Relaxed structures: FrBe2BO3F2

One point defect at a time was put into FrBe2BO3F2: O vacancy; Fr vacancy. The perfect cell has 36 atoms. Its lattice was held, and the atoms relaxed.

FrBe2BO3F2 (R32), relaxed in PBEsol:
{"group": "R32", "cell": {"a": 4.468, "c": 21.837}, "sites": [["B", "3b", 0, 0, 0.5], ["Be", "6c", 0, 0, 0.1919], ["F", "6c", 0, 0, 0.2624], ["Fr", "3a", 0, 0, 0], ["O", "9e", 0, 0.6918, 0.5]]}

A neutral O vacancy in FrBe2BO3F2 (R32), 36-atom cell, relaxed in r2SCAN:
35
Lattice="-4.4635 2.577 -7.3447 4.4635 2.577 -7.3447 0 -5.154 -7.3447" pbc="T T T"
O -1.5 -0.109 -18.385
B -0.002 2.577 -18.351
Be 0.067 -0.035 -17.84
F 0.056 -0.101 -16.324
Fr -2.207 1.289 -14.689
Fr 2.221 1.289 -14.689
F 2.256 -1.286 -13.107
F -2.235 -1.244 -13.122
F 0.056 2.678 -13.055
Be -2.239 -1.293 -11.587
Be 2.246 -1.291 -11.575
Be 0.067 2.612 -11.538
O -1.611 -2.704 -11.064
O 0.679 -1.196 -11.054
O -3.776 -1.194 -11.026
O -1.375 -0.002 -11.023
B -0.002 0 -11.027
O 3.088 0.002 -11.011
O -3.784 1.196 -10.98
O 0.688 1.194 -11.008
O -1.5 2.686 -10.993
O 2.852 2.704 -10.97
B -2.208 3.866 -11.017
B 2.076 3.866 -11.017
Be -0.038 -2.587 -10.505
Be -2.218 1.291 -10.459
Be 2.225 1.293 -10.447
F -0.037 -2.547 -8.972
F 2.228 1.244 -8.912
F -2.208 1.286 -8.927
Fr 0.007 -5.12 -7.387
Fr 0.007 2.543 -7.302
F -0.037 -0.03 -5.717
Be -0.038 0.01 -4.185
O 0.876 1.289 -3.672

A neutral Fr vacancy in FrBe2BO3F2 (R32), 36-atom cell, spin-polarized, relaxed in r2SCAN:
{"group": "R32", "cell": {"a": 8.927, "c": 22.034}, "sites": [["B", "3b", 0, 0, 0.5], ["B", "9e", 0, 0.4988, 0.5], ["Be", "6c", 0, 0, 0.1914], ["Be", "18f", 0.0009, 0.501, 0.8075], ["F", "6c", 0, 0, 0.2603], ["F", "18f", 0.0084, 0.5052, 0.2604], ["Fr", "9d", 0, 0.4983, 0], ["O", "9e", 0, 0.1538, 0.5], ["O", "9e", 0, 0.6529, 0.5], ["O", "18f", 0.0119, 0.1795, 0.8333]]}

A neutral Fr vacancy in FrBe2BO3F2 (R32), 36-atom cell, spin-polarized, relaxed in PBEsol:
{"group": "R32", "cell": {"a": 8.936, "c": 21.837}, "sites": [["B", "3b", 0, 0, 0.5], ["B", "9e", 0, 0.4987, 0.5], ["Be", "6c", 0, 0, 0.1916], ["Be", "18f", 0.0004, 0.5007, 0.8073], ["F", "6c", 0, 0, 0.2615], ["F", "18f", 0.0095, 0.5061, 0.2616], ["Fr", "9d", 0, 0.4983, 0], ["O", "9e", 0, 0.154, 0.5], ["O", "9e", 0, 0.6531, 0.5], ["O", "18f", 0.0116, 0.1792, 0.8333]]}
